Relaxed structures: P-3m1 Ac2O3(0001) on F-43m ZnSe(111)B

4 cells of Ac2O3(0001) on 4 of ZnSe(111)B, with [2-1-10] along [10-1]; the film is strained by −2.3% and −2.3% in the plane and +2.8% along its normal. The learned potential PET-MAD placed the film on the substrate, for up to three pairs of terminations. DFT then relaxed up to 6 Å on each side of the interface, with the rest of the substrate held and the rest of the film rigid, and the same atoms of each slab alone.

The interface (24 Ac, 36 O, 28 Se and 28 Zn atoms), relaxed in r2SCAN+rVV10:
116
Lattice="7.9828 0 0 3.9914 6.9133 0 0 0 53.76" pbc="T T F"
Zn 6.133 5.679 7.247
Zn 9.837 5.685 7.249
Se 3.99 0.205 7.32
Zn 7.977 2.47 7.251
Se 2.165 3.359 7.318
Se 5.807 3.357 7.316
Se 0.002 0.001 7.362
Zn 0.001 0.002 9.848
Zn 3.992 0.012 9.766
Zn 2.005 3.452 9.766
Zn 5.976 3.452 9.764
Se 1.999 1.155 10.628
Se 5.983 1.155 10.628
Se 3.99 4.605 10.628
Se 7.981 4.609 10.609
Zn 1.996 1.152 13.067
Zn 5.987 1.152 13.067
Zn 3.991 4.609 13.067
Zn 7.983 4.609 13.067
Se 3.991 2.304 13.882
Se 7.983 2.304 13.882
Se 5.987 5.761 13.882
Se 9.979 5.761 13.882
Zn 3.991 2.304 16.326
Zn 7.983 2.304 16.326
Zn 5.987 5.761 16.326
Zn 9.979 5.761 16.326
Se 0 0 17.14
Se 3.991 0 17.14
Se 1.996 3.457 17.14
Se 5.987 3.457 17.14
Zn 0 0 19.585
Zn 3.991 0 19.585
Zn 1.996 3.457 19.585
Zn 5.987 3.457 19.585
Se 1.996 1.152 20.399
Se 5.987 1.152 20.399
Se 3.991 4.609 20.399
Se 7.983 4.609 20.399
Zn 1.996 1.152 22.844
Zn 5.987 1.152 22.844
Zn 3.991 4.609 22.844
Zn 7.983 4.609 22.844
Se 7.98 2.303 23.619
Se 3.99 2.3 23.657
Se 5.989 5.762 23.657
Se 9.974 5.762 23.657
Zn 7.987 2.309 26.008
Zn 3.997 2.169 26.097
Zn 6.111 5.833 26.096
Zn 9.863 5.835 26.096
Se 7.985 0.034 26.987
Se 6.016 3.443 26.99
Se 9.947 3.439 26.987
Se 3.993 0.002 27.149
Zn 3.99 4.611 27.74
O 3.991 4.614 29.607
O 2.012 1.146 29.914
O 5.967 1.146 29.907
O 7.98 4.635 29.913
Ac 7.979 2.308 30.275
Ac 3.99 2.279 30.484
Ac 6.01 5.78 30.485
Ac 9.951 5.781 30.483
O 3.992 0.006 32.029
O 2.071 3.506 32.023
O 5.904 3.503 32.021
O 3.985 6.827 32.021
Ac 1.991 1.159 33.583
Ac 5.987 1.158 33.584
Ac 3.99 4.613 33.616
Ac 7.982 4.611 33.583
O 3.988 2.287 34.33
O 7.98 2.309 34.312
O 6.003 5.776 34.328
O 9.957 5.775 34.331
O 1.992 1.156 36.144
O 5.984 1.156 36.144
O 3.988 4.613 36.144
O 7.979 4.613 36.144
Ac 3.989 2.309 36.877
Ac 7.98 2.309 36.877
Ac 5.984 5.765 36.877
Ac 9.976 5.765 36.877
O 3.988 0.005 38.458
O 7.98 0.005 38.458
O 5.984 3.462 38.458
O 9.975 3.462 38.458
Ac 1.993 1.157 40.04
Ac 5.984 1.157 40.04
Ac 3.989 4.614 40.04
Ac 7.98 4.614 40.04
O 3.988 2.309 40.771
O 7.979 2.309 40.771
O 5.984 5.765 40.771
O 9.975 5.765 40.771
O 1.995 1.156 42.531
O 5.987 1.156 42.531
O 3.991 4.613 42.531
O 7.982 4.613 42.531
Ac 3.987 2.307 43.275
Ac 7.979 2.307 43.275
Ac 5.983 5.764 43.275
Ac 9.974 5.764 43.275
O 3.981 0.009 44.776
O 7.972 0.009 44.776
O 5.977 3.466 44.776
O 9.968 3.466 44.776
Ac 1.989 1.159 46.387
Ac 5.98 1.159 46.387
Ac 3.984 4.616 46.387
Ac 7.976 4.616 46.387
O 3.984 2.311 46.978
O 7.975 2.311 46.978
O 5.979 5.768 46.978
O 9.971 5.768 46.978

The strained slab of P-3m1 Ac2O3(0001) alone (24 Ac and 36 O atoms), relaxed in r2SCAN+rVV10:
60
Lattice="7.9828 0 0 3.9914 6.9133 0 0 0 30.24" pbc="T T F"
O 1.981 1.152 6.424
O 5.972 1.152 6.423
O 3.976 4.608 6.423
O 7.968 4.608 6.422
Ac 3.976 2.303 7.095
Ac 7.967 2.303 7.095
Ac 5.971 5.759 7.095
Ac 9.963 5.76 7.094
O 5.972 3.457 8.691
O 9.962 3.457 8.691
O 7.967 6.912 8.691
O 11.958 6.912 8.691
Ac 1.98 1.151 10.262
Ac 5.972 1.151 10.262
Ac 3.976 4.609 10.262
Ac 7.967 4.609 10.262
O 3.975 2.303 10.999
O 7.967 2.303 10.999
O 5.971 5.76 10.999
O 9.963 5.76 10.999
O 1.979 1.151 12.807
O 5.971 1.151 12.807
O 3.975 4.608 12.807
O 7.966 4.608 12.807
Ac 3.976 2.304 13.541
Ac 7.967 2.304 13.541
Ac 5.971 5.761 13.541
Ac 9.963 5.761 13.541
O 3.975 0 15.122
O 7.967 0 15.122
O 5.971 3.457 15.122
O 9.963 3.457 15.122
Ac 1.98 1.152 16.703
Ac 5.971 1.152 16.703
Ac 3.976 4.609 16.703
Ac 7.967 4.609 16.703
O 3.975 2.304 17.435
O 7.966 2.304 17.435
O 5.971 5.761 17.435
O 9.962 5.761 17.435
O 1.982 1.151 19.194
O 5.974 1.151 19.194
O 3.978 4.608 19.194
O 7.97 4.608 19.194
Ac 3.974 2.302 19.939
Ac 7.966 2.302 19.939
Ac 5.97 5.759 19.939
Ac 9.962 5.759 19.939
O 3.968 0.004 21.44
O 7.96 0.004 21.44
O 5.964 3.461 21.44
O 9.955 3.461 21.44
Ac 1.976 1.155 23.05
Ac 5.967 1.155 23.05
Ac 3.972 4.611 23.05
Ac 7.963 4.611 23.05
O 3.971 2.307 23.641
O 7.962 2.307 23.641
O 5.967 5.763 23.641
O 9.958 5.763 23.641

The interface (24 Ac, 36 O, 28 Se and 28 Zn atoms), relaxed in r2SCAN+rVV10:
116
Lattice="7.9828 0 0 3.9914 6.9133 0 0 0 56" pbc="T T F"
Se 10.002 5.747 7.224
Zn 8.248 6.752 8.738
Zn 9.971 3.72 8.76
Zn 11.763 6.795 8.824
Se 2.001 1.152 9.329
Zn 5.991 3.465 9.682
Se 5.976 1.155 9.915
Se 3.986 4.602 9.923
Se 7.988 4.608 9.925
Zn 1.999 1.153 11.971
Zn 5.988 1.159 12.332
Zn 3.997 4.606 12.335
Zn 7.979 4.607 12.337
Se 3.991 2.304 13.055
Se 7.983 2.304 13.055
Se 5.987 5.761 13.055
Se 9.979 5.761 13.055
Zn 3.991 2.304 15.499
Zn 7.983 2.304 15.499
Zn 5.987 5.761 15.499
Zn 9.979 5.761 15.499
Se 0 0 16.314
Se 3.991 0 16.314
Se 1.996 3.457 16.314
Se 5.987 3.457 16.314
Zn 0 0 18.758
Zn 3.991 0 18.758
Zn 1.996 3.457 18.758
Zn 5.987 3.457 18.758
Se 1.996 1.152 19.573
Se 5.987 1.152 19.573
Se 3.991 4.609 19.573
Se 7.983 4.609 19.573
Zn 1.996 1.152 22.017
Zn 5.987 1.152 22.017
Zn 3.991 4.609 22.017
Zn 7.983 4.609 22.017
Se 3.991 2.304 22.832
Se 7.983 2.304 22.832
Se 5.987 5.761 22.832
Se 9.979 5.761 22.832
Zn 4.015 2.319 25.278
Zn 7.968 2.321 25.278
Zn 5.993 5.742 25.278
Zn 9.985 5.766 25.266
Se 0.021 0.013 26.094
Se 3.979 0.012 26.096
Se 1.999 3.441 26.096
Se 5.989 3.459 26.075
Zn 5.987 3.459 28.52
Zn 9.981 3.964 28.472
Zn 8.422 6.665 28.473
Zn 11.541 6.665 28.47
Se 5.991 1.205 29.508
Se 4.037 4.587 29.507
Se 7.938 4.585 29.504
O 3.967 2.294 32.069
O 8.007 2.293 32.079
O 5.986 5.793 32.079
O 9.979 5.764 32.19
Ac 5.985 3.46 32.713
Ac 3.988 0.005 32.776
Ac 7.983 0.004 32.779
Ac 1.996 3.456 32.777
O 1.998 1.157 34.364
O 5.984 1.205 34.354
O 4.034 4.583 34.354
O 7.94 4.588 34.355
Ac 3.998 2.312 35.932
Ac 7.974 2.313 35.931
Ac 5.986 5.755 35.931
Ac 9.976 5.764 35.934
O 5.986 3.459 36.691
O 9.976 3.469 36.66
O 7.989 6.91 36.66
O 11.963 6.911 36.658
O 3.988 2.307 38.478
O 7.98 2.307 38.478
O 5.984 5.763 38.478
O 9.976 5.763 38.478
Ac 3.989 0.003 39.212
Ac 7.98 0.003 39.212
Ac 5.985 3.459 39.212
Ac 9.976 3.459 39.212
O 1.993 1.155 40.792
O 5.984 1.155 40.792
O 3.989 4.612 40.792
O 7.98 4.612 40.792
Ac 3.989 2.308 42.374
Ac 7.981 2.308 42.374
Ac 5.985 5.764 42.374
Ac 9.976 5.764 42.374
O 3.988 0.003 43.105
O 7.98 0.003 43.105
O 5.984 3.459 43.105
O 9.975 3.459 43.105
O 3.991 2.307 44.865
O 7.983 2.307 44.865
O 5.987 5.763 44.865
O 9.979 5.763 44.865
Ac 3.988 0.001 45.609
Ac 7.979 0.001 45.609
Ac 5.984 3.458 45.609
Ac 9.975 3.458 45.609
O 1.986 1.16 47.11
O 5.977 1.16 47.11
O 3.982 4.616 47.11
O 7.973 4.616 47.11
Ac 3.985 2.31 48.721
Ac 7.976 2.31 48.721
Ac 5.981 5.767 48.721
Ac 9.972 5.767 48.721
O 3.984 0.005 49.312
O 7.976 0.005 49.312
O 5.98 3.462 49.312
O 9.971 3.462 49.312
